Relaxed structures from a DFT study of interstitial Se inside the layer in free-standing monolayer InSe

They can include metastable forms and reference structures, such as a clean host or a free molecule. Learned potentials proposed many of the starting structures, and made any amorphous part.

A slab (In72Se73, charge +2), relaxed in HSE06:
145
Lattice="24.2335 0 0 -12.1167 20.9868 0 0 0 21" pbc="T T F"
Se 0.285 2.488 7.189
Se 20.074 2.23 7.727
Se 9.955 19.755 7.723
Se 8.097 2.329 7.842
Se 12.124 2.321 7.836
Se 6.097 5.845 7.824
Se 10.114 5.827 7.839
Se 14.137 5.822 7.837
Se 18.157 5.814 7.809
Se -4.03 9.301 7.839
Se 0.005 9.319 7.824
Se 4.052 9.334 7.841
Se 8.09 9.332 7.839
Se 12.125 9.325 7.838
Se 16.161 9.319 7.845
Se -6.061 12.817 7.842
Se -2.026 12.806 7.845
Se 2.014 12.814 7.84
Se 6.059 12.826 7.836
Se 10.097 12.819 7.836
Se 14.138 12.823 7.845
Se -8.09 16.333 7.838
Se -4.052 16.316 7.845
Se -0.014 16.308 7.841
Se 4.022 16.303 7.837
Se 12.101 16.303 7.809
Se -6.057 19.818 7.824
Se -2.026 19.811 7.84
Se 2 19.805 7.838
Se 6.012 19.787 7.822
Se 16.16 2.318 7.862
Se 4.077 2.367 7.851
Se 2.076 5.834 7.851
Se 8.075 16.323 7.862
Se -1.994 5.831 7.97
Se -10.079 19.832 7.969
In 24.12 0.187 8.323
In 22.327 3.297 8.318
In 4.136 0.061 9.111
In 2.035 3.499 9.068
In 6.124 3.539 9.1
In 10.119 3.5 9.098
In 14.121 3.497 9.099
In 18.143 3.523 9.098
In 0.11 7.039 9.111
In 4.113 7.021 9.1
In 8.114 7.009 9.098
In 12.123 6.998 9.099
In 16.134 6.994 9.096
In 20.105 7.002 9.11
In -6.057 10.488 9.097
In -2.014 10.482 9.098
In 2.029 10.494 9.096
In 6.077 10.5 9.098
In 10.109 10.486 9.098
In 14.137 10.486 9.098
In -8.076 13.985 9.097
In -4.041 13.983 9.099
In -0.006 13.98 9.098
In 4.033 13.975 9.098
In 8.076 13.967 9.099
In 12.111 13.961 9.095
In 10.11 17.437 9.097
In 14.104 17.398 9.109
In -6.059 17.489 9.098
In -2.026 17.479 9.098
In 2.002 17.472 9.097
In 6.022 17.462 9.1
In 8.002 20.933 9.104
In -4.028 20.984 9.096
In -0.011 20.979 9.099
In 4.003 20.958 9.1
Se 23.058 1.64 10.501
In 4.136 0.061 11.886
In 2.035 3.499 11.93
In 6.124 3.539 11.898
In 10.119 3.5 11.9
In 14.121 3.497 11.9
In 18.143 3.523 11.901
In 0.11 7.039 11.886
In 4.113 7.021 11.898
In 8.114 7.009 11.9
In 12.123 6.998 11.9
In 16.134 6.994 11.903
In 20.104 7.002 11.888
In -6.057 10.488 11.901
In -2.014 10.482 11.899
In 2.029 10.494 11.901
In 6.077 10.5 11.9
In 10.109 10.486 11.9
In 14.137 10.486 11.9
In -8.075 13.985 11.901
In -4.041 13.983 11.899
In -0.006 13.98 11.899
In 4.033 13.975 11.899
In 8.076 13.967 11.899
In 12.111 13.961 11.902
In 10.11 17.437 11.901
In 14.104 17.398 11.888
In -6.059 17.489 11.899
In -2.026 17.479 11.899
In 2.002 17.471 11.9
In 6.022 17.462 11.899
In 8.002 20.933 11.896
In -4.028 20.983 11.902
In -0.011 20.979 11.899
In 4.003 20.958 11.899
In 24.118 0.189 12.674
In 22.328 3.295 12.679
Se -1.994 5.829 13.026
Se -10.08 19.833 13.027
Se 16.16 2.318 13.137
Se 4.078 2.367 13.147
Se 2.076 5.834 13.148
Se 8.075 16.323 13.136
Se 8.096 2.329 13.156
Se 12.124 2.321 13.162
Se 6.097 5.845 13.174
Se 10.114 5.827 13.16
Se 14.137 5.822 13.162
Se 18.157 5.814 13.19
Se -4.03 9.301 13.159
Se 0.005 9.319 13.174
Se 4.051 9.335 13.157
Se 8.09 9.333 13.16
Se 12.125 9.325 13.16
Se 16.161 9.319 13.153
Se -6.061 12.817 13.156
Se -2.026 12.806 13.153
Se 2.014 12.814 13.157
Se 6.059 12.826 13.162
Se 10.097 12.819 13.162
Se 14.138 12.823 13.153
Se -8.09 16.333 13.159
Se -4.052 16.316 13.153
Se -0.014 16.308 13.156
Se 4.021 16.303 13.161
Se 12.102 16.303 13.189
Se -6.057 19.818 13.174
Se -2.026 19.811 13.157
Se 1.999 19.804 13.16
Se 6.011 19.786 13.177
Se 20.074 2.23 13.272
Se 9.955 19.754 13.276
Se 0.286 2.489 13.811

A slab (In72Se73, charge +1, net moment 1 μB), relaxed in HSE06:
145
Lattice="24.2335 0 0 -12.1167 20.9868 0 0 0 21" pbc="T T F"
Se 9.931 19.644 7.379
Se 0.036 2.55 7.506
Se -10.001 19.772 7.702
Se 8.084 2.338 7.841
Se 16.166 2.335 7.819
Se 6.069 5.837 7.835
Se 10.107 5.83 7.844
Se 14.147 5.83 7.847
Se 18.189 5.828 7.836
Se -2.012 5.858 7.834
Se -4.038 9.334 7.849
Se 0.002 9.346 7.835
Se 4.04 9.331 7.839
Se 8.081 9.327 7.846
Se 12.124 9.324 7.844
Se 16.161 9.328 7.847
Se -6.064 12.834 7.844
Se -2.026 12.834 7.845
Se 2.014 12.826 7.846
Se 6.055 12.821 7.845
Se 10.1 12.813 7.833
Se 14.134 12.826 7.841
Se -4.047 16.331 7.841
Se -0.007 16.328 7.849
Se 4.017 16.308 7.819
Se -2.024 19.825 7.844
Se 2.017 19.816 7.836
Se 4.043 2.348 7.864
Se 12.127 2.331 7.851
Se 2.025 5.833 7.889
Se -8.093 16.333 7.859
Se 8.082 16.302 7.868
Se 12.097 16.328 7.884
Se -6.07 19.833 7.862
Se 20.259 2.34 7.984
Se 6.057 19.802 7.972
In 24.144 0.036 8.153
In 8.229 20.916 8.964
In 4.035 0.024 9.099
In 8.084 0.013 9.101
In 12.113 -0.002 9.099
In 16.104 0.032 9.108
In -1.877 3.53 9.098
In 1.991 3.476 9.086
In 6.085 3.521 9.101
In 10.106 3.504 9.1
In 14.144 3.502 9.098
In 18.14 3.522 9.108
In -4.033 7.005 9.101
In -0.005 7.031 9.102
In 4.064 7.011 9.104
In 8.089 6.997 9.099
In 12.124 6.995 9.101
In 16.165 6.998 9.099
In -6.057 10.502 9.101
In -2.017 10.504 9.1
In 2.022 10.496 9.1
In 6.059 10.488 9.1
In 10.104 10.483 9.1
In 14.139 10.491 9.1
In -4.044 13.999 9.1
In -0.005 13.993 9.101
In 4.032 13.982 9.098
In 8.083 13.955 9.103
In 12.109 13.962 9.102
In 16.151 13.986 9.101
In 6.031 17.4 9.109
In -6.058 17.49 9.102
In -2.028 17.492 9.1
In 2.015 17.484 9.099
In 14.121 17.495 9.101
In 10.083 17.554 9.079
Se 23.104 0.244 10.5
In 4.035 0.024 11.901
In 8.084 0.013 11.899
In 12.113 -0.002 11.901
In 16.105 0.033 11.893
In -1.877 3.531 11.902
In 1.991 3.476 11.914
In 6.085 3.521 11.899
In 10.106 3.504 11.901
In 14.144 3.502 11.903
In 18.14 3.522 11.893
In -4.033 7.005 11.9
In -0.005 7.031 11.899
In 4.064 7.011 11.897
In 8.089 6.997 11.901
In 12.124 6.995 11.9
In 16.165 6.998 11.902
In -6.057 10.502 11.9
In -2.017 10.504 11.901
In 2.022 10.496 11.9
In 6.059 10.488 11.901
In 10.104 10.483 11.901
In 14.139 10.491 11.901
In -4.044 13.999 11.9
In -0.005 13.993 11.9
In 4.032 13.982 11.902
In 8.083 13.955 11.898
In 12.109 13.962 11.898
In 16.151 13.986 11.9
In 6.031 17.4 11.892
In -6.058 17.49 11.898
In -2.028 17.493 11.9
In 2.015 17.484 11.901
In 14.121 17.495 11.899
In 10.083 17.554 11.921
In 8.229 20.916 12.037
In 24.144 0.036 12.846
Se 20.259 2.34 13.017
Se 6.057 19.802 13.029
Se 4.043 2.349 13.136
Se 2.025 5.832 13.111
Se -8.094 16.334 13.141
Se 8.083 16.302 13.132
Se 12.097 16.329 13.116
Se -6.07 19.833 13.138
Se 8.084 2.338 13.16
Se 12.127 2.331 13.15
Se 16.166 2.335 13.181
Se 6.069 5.837 13.166
Se 10.107 5.831 13.157
Se 14.147 5.83 13.153
Se 18.189 5.828 13.165
Se -2.012 5.858 13.167
Se -4.038 9.334 13.152
Se 0.002 9.346 13.165
Se 4.04 9.331 13.161
Se 8.081 9.327 13.154
Se 12.124 9.324 13.157
Se 16.161 9.328 13.154
Se -6.064 12.834 13.157
Se -2.026 12.834 13.155
Se 2.014 12.826 13.155
Se 6.055 12.821 13.155
Se 10.1 12.813 13.168
Se 14.134 12.826 13.159
Se -4.047 16.331 13.16
Se -0.007 16.328 13.151
Se 4.017 16.308 13.181
Se -2.024 19.825 13.156
Se 2.017 19.816 13.164
Se -10.001 19.772 13.298
Se 0.036 2.55 13.494
Se 9.931 19.644 13.621

A slab (In72Se73, charge +1, net moment 1 μB), relaxed in HSE06:
145
Lattice="24.2335 0 0 -12.1167 20.9868 0 0 0 21" pbc="T T F"
Se 0.069 2.574 7.381
Se 9.927 19.689 7.506
Se -10.008 19.771 7.705
Se 8.076 2.343 7.843
Se 12.119 2.336 7.848
Se 16.164 2.33 7.836
Se 6.071 5.843 7.834
Se 10.104 5.835 7.846
Se 14.142 5.83 7.849
Se 18.178 5.828 7.82
Se -4.036 9.341 7.838
Se 4.041 9.342 7.847
Se 8.08 9.334 7.848
Se 12.121 9.328 7.845
Se 0.002 9.363 7.821
Se -6.064 12.837 7.846
Se 2.016 12.839 7.847
Se 6.055 12.832 7.841
Se 10.096 12.822 7.836
Se 14.134 12.826 7.843
Se -4.05 16.336 7.842
Se -0.011 16.334 7.847
Se 4.024 16.321 7.837
Se -2.029 19.83 7.845
Se 6.037 19.809 7.834
Se 4.025 2.356 7.885
Se 2.04 5.845 7.87
Se 16.161 9.328 7.852
Se -2.027 12.838 7.851
Se -8.094 16.337 7.863
Se 8.078 16.325 7.89
Se 12.104 16.32 7.864
Se -6.075 19.838 7.86
Se 2.014 19.827 7.85
Se 20.22 2.28 7.984
Se -2.004 5.85 7.972
In 24.157 0.069 8.155
In -1.884 3.413 8.966
In 4.028 0.02 9.102
In 8.08 0.016 9.102
In 12.11 0.004 9.102
In 16.151 -0.001 9.102
In 1.956 3.487 9.079
In 6.081 3.529 9.104
In 10.102 3.506 9.101
In 14.139 3.498 9.1
In 18.137 3.525 9.108
In 4.073 7.018 9.104
In 8.09 7.005 9.101
In 12.121 6.999 9.102
In 16.156 6.995 9.099
In 20.141 7.033 9.109
In 0.063 7.073 9.111
In -6.058 10.507 9.101
In -2.017 10.508 9.101
In 2.023 10.513 9.1
In 6.063 10.505 9.102
In 10.102 10.492 9.101
In 14.135 10.493 9.101
In -4.046 14.006 9.102
In -0.004 14.004 9.103
In 4.038 13.997 9.102
In 8.078 13.971 9.105
In 12.11 13.966 9.103
In 16.148 13.989 9.102
In -6.059 17.497 9.104
In -2.028 17.499 9.102
In 2.012 17.492 9.101
In 6.025 17.485 9.102
In 10.102 17.533 9.086
In 14.113 17.489 9.1
In 8.121 20.855 9.099
Se 23.443 0.861 10.5
In 4.028 0.02 11.9
In 8.08 0.016 11.901
In 12.11 0.004 11.901
In 16.151 -0.001 11.9
In 1.956 3.487 11.922
In 6.081 3.529 11.899
In 10.101 3.506 11.903
In 14.139 3.498 11.903
In 18.137 3.525 11.893
In 4.073 7.018 11.899
In 8.09 7.005 11.903
In 12.121 6.999 11.902
In 16.156 6.996 11.904
In 20.14 7.033 11.894
In 0.063 7.073 11.893
In -6.059 10.507 11.903
In -2.017 10.509 11.903
In 2.023 10.514 11.904
In 6.063 10.505 11.902
In 10.102 10.492 11.903
In 14.135 10.493 11.902
In -4.047 14.006 11.902
In -0.004 14.005 11.902
In 4.038 13.997 11.902
In 8.078 13.971 11.898
In 12.109 13.966 11.9
In 16.148 13.989 11.901
In -6.059 17.498 11.9
In -2.029 17.499 11.902
In 2.012 17.492 11.902
In 6.025 17.486 11.9
In 10.102 17.533 11.915
In 14.113 17.489 11.902
In 8.121 20.856 11.901
In -1.885 3.415 12.036
In 24.157 0.07 12.844
Se 20.22 2.28 13.017
Se -2.004 5.852 13.032
Se 4.025 2.356 13.117
Se 2.04 5.845 13.133
Se -8.095 16.337 13.14
Se 8.078 16.326 13.112
Se 12.104 16.321 13.138
Se -6.075 19.839 13.143
Se 8.076 2.343 13.161
Se 12.12 2.336 13.155
Se 16.164 2.33 13.166
Se 6.071 5.843 13.17
Se 10.104 5.835 13.158
Se 14.142 5.83 13.155
Se 18.177 5.828 13.182
Se -4.036 9.341 13.166
Se 4.041 9.342 13.157
Se 8.08 9.334 13.156
Se 12.121 9.328 13.158
Se 16.161 9.328 13.151
Se 0.002 9.363 13.183
Se -6.064 12.837 13.158
Se -2.027 12.838 13.153
Se 2.016 12.839 13.157
Se 6.056 12.832 13.163
Se 10.096 12.822 13.167
Se 14.134 12.826 13.161
Se -4.05 16.336 13.162
Se -0.011 16.334 13.157
Se 4.024 16.321 13.166
Se -2.029 19.83 13.158
Se 2.015 19.827 13.153
Se 6.038 19.81 13.168
Se -10.008 19.772 13.296
Se 9.927 19.689 13.494
Se 0.069 2.574 13.619

A slab (In72Se73), relaxed in HSE06:
145
Lattice="24.2335 0 0 -12.1167 20.9868 0 0 0 21" pbc="T T F"
Se 0.012 2.557 7.441
Se 9.917 19.689 7.456
Se -9.968 19.742 7.629
Se 8.073 2.339 7.845
Se 16.174 2.33 7.844
Se 6.057 5.832 7.839
Se 10.1 5.831 7.849
Se 18.19 5.819 7.844
Se -2.018 5.856 7.831
Se 0 9.346 7.838
Se 4.036 9.33 7.845
Se 12.118 9.324 7.849
Se -6.063 12.831 7.846
Se -2.025 12.834 7.85
Se 2.017 12.832 7.848
Se 6.056 12.827 7.844
Se 10.096 12.821 7.838
Se 14.131 12.824 7.845
Se -4.044 16.329 7.843
Se -0.006 16.33 7.849
Se 4.03 16.321 7.838
Se -2.024 19.826 7.847
Se 6.056 19.818 7.843
Se 4.011 2.339 7.891
Se 12.123 2.334 7.853
Se 20.257 2.302 7.941
Se 2.014 5.827 7.889
Se 14.144 5.827 7.851
Se -4.041 9.333 7.851
Se 8.076 9.327 7.851
Se 16.159 9.323 7.853
Se -8.091 16.328 7.871
Se 8.081 16.325 7.892
Se 12.103 16.334 7.887
Se -6.07 19.832 7.871
Se 2.021 19.825 7.852
In 24.189 0.024 8.145
In 8.083 0.012 9.104
In 12.119 0 9.103
In 16.17 -0.001 9.102
In -1.903 3.492 9.094
In 1.913 3.451 9.083
In 6.061 3.512 9.103
In 10.1 3.499 9.101
In 14.154 3.492 9.101
In 18.193 3.491 9.107
In -4.027 6.994 9.102
In -0.019 7.019 9.101
In 4.043 7.001 9.104
In 8.077 6.994 9.1
In 12.124 6.991 9.102
In 16.172 6.984 9.102
In -6.056 10.496 9.103
In -2.02 10.499 9.101
In 2.017 10.499 9.101
In 6.053 10.496 9.1
In 10.098 10.491 9.101
In 14.138 10.488 9.101
In -4.044 13.998 9.102
In -0.002 13.997 9.101
In 4.038 13.996 9.1
In 8.077 13.978 9.105
In 12.108 13.975 9.104
In 16.15 13.981 9.104
In -10.112 17.518 9.097
In -6.055 17.489 9.105
In -2.024 17.494 9.102
In 2.019 17.491 9.101
In 6.035 17.499 9.102
In 10.092 17.586 9.084
In 8.165 20.903 9.096
In -8.116 20.984 9.097
Se 23.472 0.57 10.498
In 8.084 0.012 11.9
In 12.12 0 11.901
In 16.17 -0.001 11.901
In -1.903 3.494 11.911
In 1.914 3.451 11.916
In 6.062 3.512 11.898
In 10.101 3.499 11.902
In 14.155 3.492 11.902
In 18.194 3.491 11.897
In -4.027 6.994 11.902
In -0.018 7.019 11.9
In 4.044 7.001 11.896
In 8.078 6.994 11.901
In 12.125 6.991 11.901
In 16.173 6.984 11.902
In -6.055 10.497 11.901
In -2.018 10.499 11.901
In 2.018 10.499 11.9
In 6.054 10.496 11.9
In 10.099 10.491 11.901
In 14.139 10.488 11.902
In -4.043 13.997 11.902
In -0.001 13.997 11.9
In 4.039 13.996 11.9
In 8.078 13.978 11.896
In 12.11 13.975 11.898
In 16.151 13.981 11.9
In -10.11 17.517 11.905
In -6.053 17.489 11.899
In -2.023 17.494 11.902
In 2.02 17.491 11.901
In 6.037 17.499 11.899
In 10.094 17.586 11.916
In 8.164 20.903 11.907
In -8.114 20.984 11.904
In 24.191 0.025 12.851
Se 4.013 2.339 13.109
Se 20.257 2.302 13.064
Se 2.015 5.827 13.111
Se -8.09 16.327 13.132
Se 8.083 16.326 13.108
Se 12.104 16.334 13.115
Se -6.069 19.833 13.132
Se 8.074 2.339 13.158
Se 12.124 2.334 13.151
Se 16.175 2.33 13.16
Se 6.058 5.832 13.162
Se 10.101 5.831 13.153
Se 14.145 5.827 13.152
Se 18.191 5.819 13.16
Se -2.016 5.857 13.173
Se -4.039 9.333 13.152
Se 0.002 9.346 13.163
Se 4.037 9.33 13.155
Se 8.077 9.328 13.15
Se 12.119 9.324 13.154
Se 16.16 9.323 13.151
Se -6.062 12.831 13.157
Se -2.024 12.834 13.153
Se 2.019 12.831 13.152
Se 6.057 12.826 13.157
Se 10.097 12.821 13.163
Se 14.132 12.824 13.158
Se -4.042 16.329 13.161
Se -0.004 16.329 13.153
Se 4.031 16.32 13.163
Se -2.023 19.826 13.157
Se 2.023 19.824 13.151
Se 6.057 19.817 13.16
Se -9.967 19.743 13.371
Se 9.92 19.69 13.543
Se 0.014 2.556 13.559

A slab (In72Se73), relaxed in HSE06:
145
Lattice="24.2335 0 0 -12.1167 20.9868 0 0 0 21" pbc="T T F"
Se 0.021 2.552 7.445
Se 9.918 19.688 7.447
Se -9.967 19.744 7.635
Se 8.079 2.334 7.842
Se 12.127 2.329 7.849
Se 16.178 2.323 7.84
Se -2.013 5.843 7.829
Se 6.064 5.829 7.836
Se 10.105 5.826 7.846
Se 14.149 5.821 7.847
Se 18.193 5.814 7.841
Se -4.036 9.325 7.849
Se 0.004 9.338 7.835
Se 4.041 9.326 7.841
Se 8.081 9.324 7.849
Se 12.123 9.32 7.846
Se 16.163 9.318 7.849
Se -6.06 12.825 7.843
Se -2.022 12.828 7.846
Se 2.02 12.825 7.845
Se 6.06 12.823 7.841
Se 10.1 12.818 7.835
Se 14.134 12.821 7.842
Se -4.041 16.324 7.84
Se -0.004 16.324 7.845
Se 4.032 16.314 7.835
Se -2.021 19.821 7.843
Se 2.023 19.819 7.848
Se 6.053 19.81 7.831
Se 4.02 2.336 7.887
Se 20.261 2.294 7.943
Se 2.02 5.821 7.892
Se -8.088 16.324 7.867
Se 8.085 16.324 7.891
Se 12.104 16.333 7.885
Se -6.066 19.828 7.867
In 24.188 0.024 8.15
In 8.087 0.007 9.1
In 1.924 3.446 9.083
In -1.898 3.48 9.093
In 6.069 3.509 9.101
In 10.106 3.495 9.098
In 14.159 3.487 9.097
In 18.195 3.485 9.104
In -4.023 6.985 9.098
In -0.017 7.012 9.099
In 4.051 6.998 9.102
In 8.083 6.991 9.098
In 12.129 6.987 9.099
In 16.176 6.98 9.098
In -6.053 10.491 9.099
In -2.016 10.493 9.097
In 2.021 10.493 9.097
In 6.057 10.493 9.097
In 10.103 10.489 9.098
In 14.143 10.485 9.098
In -4.04 13.992 9.098
In 0 13.991 9.098
In 4.04 13.99 9.097
In 8.081 13.976 9.101
In 12.112 13.973 9.101
In 16.154 13.978 9.1
In -10.109 17.513 9.095
In -6.052 17.485 9.102
In -2.021 17.489 9.098
In 2.022 17.485 9.097
In 6.036 17.495 9.098
In 10.095 17.591 9.082
In 8.158 20.891 9.093
In -8.107 20.983 9.096
In 0.005 20.982 9.099
In 4.056 20.978 9.098
Se 23.412 0.501 10.501
In 8.087 0.007 11.897
In 1.924 3.446 11.915
In -1.897 3.48 11.907
In 6.069 3.509 11.896
In 10.106 3.495 11.899
In 14.159 3.487 11.898
In 18.196 3.485 11.894
In -4.022 6.985 11.898
In -0.017 7.012 11.897
In 4.051 6.998 11.894
In 8.083 6.991 11.899
In 12.129 6.987 11.898
In 16.176 6.98 11.898
In -6.053 10.491 11.897
In -2.016 10.494 11.898
In 2.021 10.493 11.896
In 6.057 10.493 11.897
In 10.103 10.489 11.899
In 14.142 10.485 11.899
In -4.04 13.992 11.898
In 0 13.991 11.897
In 4.04 13.99 11.896
In 8.081 13.976 11.893
In 12.112 13.973 11.896
In 16.153 13.977 11.897
In -10.109 17.513 11.902
In -6.052 17.484 11.896
In -2.021 17.489 11.898
In 2.021 17.485 11.897
In 6.037 17.495 11.896
In 10.095 17.591 11.914
In 8.159 20.892 11.905
In -8.107 20.983 11.902
In 0.005 20.982 11.897
In 4.056 20.977 11.898
In 24.189 0.024 12.853
Se 4.021 2.336 13.111
Se 12.127 2.329 13.147
Se 20.261 2.294 13.057
Se 2.02 5.822 13.104
Se 14.149 5.821 13.149
Se -4.036 9.326 13.147
Se 8.081 9.325 13.147
Se 16.163 9.318 13.148
Se -2.022 12.828 13.15
Se 2.02 12.825 13.148
Se -8.088 16.324 13.13
Se -0.003 16.323 13.15
Se 8.085 16.324 13.104
Se 12.104 16.333 13.111
Se -6.065 19.828 13.13
Se 2.023 19.818 13.147
Se 8.079 2.334 13.155
Se 16.177 2.323 13.156
Se -2.013 5.844 13.169
Se 6.064 5.829 13.161
Se 10.105 5.827 13.151
Se 18.193 5.814 13.156
Se 0.004 9.339 13.159
Se 4.041 9.326 13.153
Se 12.122 9.32 13.151
Se -6.059 12.825 13.154
Se 6.059 12.823 13.153
Se 10.1 12.819 13.161
Se 14.134 12.821 13.155
Se -4.041 16.324 13.157
Se 4.032 16.313 13.158
Se -2.02 19.821 13.154
Se 6.052 19.809 13.165
Se -9.967 19.743 13.364
Se 0.022 2.552 13.555
Se 9.918 19.688 13.551

A slab (In72Se73, charge +2), relaxed in rev-vdW-DF2:
145
Lattice="24.2958 0 0 -12.1479 21.0408 0 0 0 21" pbc="T T F"
Se 0.286 2.504 7.144
Se 20.113 2.24 7.678
Se 9.97 19.811 7.697
Se 8.115 2.341 7.804
Se 12.154 2.334 7.8
Se 16.202 2.331 7.832
Se 4.085 2.38 7.812
Se 10.139 5.849 7.801
Se 14.171 5.844 7.801
Se 18.201 5.838 7.774
Se 2.077 5.855 7.814
Se 6.111 5.867 7.782
Se -4.043 9.334 7.803
Se 0.003 9.353 7.784
Se 4.06 9.365 7.803
Se 8.109 9.364 7.801
Se 12.154 9.356 7.802
Se 16.2 9.35 7.811
Se -2.032 12.848 7.808
Se -6.077 12.857 7.806
Se 2.018 12.855 7.803
Se 6.073 12.867 7.8
Se 10.121 12.858 7.802
Se 14.173 12.863 7.812
Se -8.11 16.38 7.803
Se -4.063 16.365 7.809
Se -0.014 16.357 7.805
Se 4.03 16.351 7.804
Se 8.094 16.373 7.83
Se 12.131 16.351 7.772
Se 6.018 19.841 7.781
Se -6.07 19.874 7.783
Se -2.031 19.869 7.803
Se 2.002 19.863 7.803
Se -2.005 5.872 7.915
Se -10.089 19.877 7.93
In -0.106 0.193 8.321
In -1.916 3.319 8.325
In 8.109 0.003 9.094
In 12.135 0 9.1
In 4.153 0.07 9.108
In 2.025 3.507 9.063
In 10.143 3.516 9.096
In 14.155 3.515 9.101
In 18.196 3.539 9.098
In 6.135 3.555 9.095
In 4.121 7.044 9.095
In 8.131 7.033 9.095
In 12.152 7.023 9.098
In 16.173 7.018 9.097
In 20.155 7.029 9.11
In 0.104 7.066 9.106
In -6.074 10.523 9.098
In -2.02 10.517 9.097
In 2.032 10.528 9.093
In 6.091 10.533 9.096
In 10.132 10.519 9.099
In 14.17 10.519 9.1
In -8.096 14.026 9.098
In -4.052 14.026 9.099
In -0.006 14.023 9.098
In 4.041 14.017 9.1
In 8.095 14.01 9.101
In 12.14 14.005 9.098
In 14.139 17.441 9.112
In -6.075 17.54 9.098
In -2.032 17.531 9.099
In 2.005 17.524 9.099
In 6.035 17.514 9.103
In 10.137 17.489 9.1
In 4.011 21.018 9.102
In 8.006 21 9.102
Se 23.092 1.669 10.501
In 8.109 0.003 11.907
In 12.135 0 11.908
In 4.152 0.068 11.89
In 2.028 3.509 11.935
In 10.143 3.516 11.906
In 14.155 3.515 11.908
In 18.195 3.54 11.91
In 6.135 3.555 11.901
In 4.121 7.044 11.9
In 8.132 7.033 11.905
In 12.152 7.023 11.908
In 16.173 7.019 11.912
In 20.154 7.03 11.897
In 0.103 7.065 11.889
In -6.074 10.523 11.91
In -2.021 10.517 11.905
In 2.032 10.528 11.906
In 6.091 10.534 11.906
In 10.132 10.519 11.908
In 14.17 10.519 11.909
In -8.096 14.026 11.911
In -4.052 14.026 11.907
In -0.007 14.023 11.907
In 4.041 14.017 11.908
In 8.095 14.01 11.909
In 12.14 14.004 11.913
In 14.139 17.44 11.898
In -6.075 17.54 11.907
In -2.032 17.531 11.907
In 2.006 17.524 11.91
In 6.036 17.515 11.909
In 10.137 17.488 11.91
In 4.011 21.018 11.909
In 8.006 21 11.903
In -0.105 0.191 12.686
In -1.917 3.32 12.681
Se -2.004 5.873 13.088
Se -10.087 19.877 13.077
Se 8.114 2.342 13.196
Se 12.153 2.334 13.206
Se 16.202 2.332 13.178
Se 4.086 2.38 13.185
Se 10.137 5.849 13.201
Se 14.17 5.844 13.207
Se 18.201 5.838 13.234
Se 2.078 5.856 13.182
Se 6.11 5.867 13.214
Se -4.042 9.335 13.203
Se 0.003 9.351 13.215
Se 4.06 9.364 13.196
Se 8.108 9.362 13.202
Se 12.154 9.355 13.205
Se 16.201 9.35 13.198
Se -2.032 12.847 13.197
Se -6.076 12.857 13.202
Se 2.017 12.853 13.201
Se 6.072 12.865 13.206
Se 10.121 12.857 13.207
Se 14.173 12.862 13.198
Se -8.109 16.38 13.206
Se -4.063 16.365 13.196
Se -0.015 16.357 13.202
Se 4.03 16.351 13.205
Se 8.094 16.372 13.181
Se 12.13 16.35 13.239
Se 6.02 19.842 13.229
Se -6.071 19.875 13.218
Se -2.033 19.869 13.202
Se 2.001 19.863 13.206
Se 20.114 2.24 13.328
Se 9.97 19.812 13.309
Se 0.288 2.505 13.856
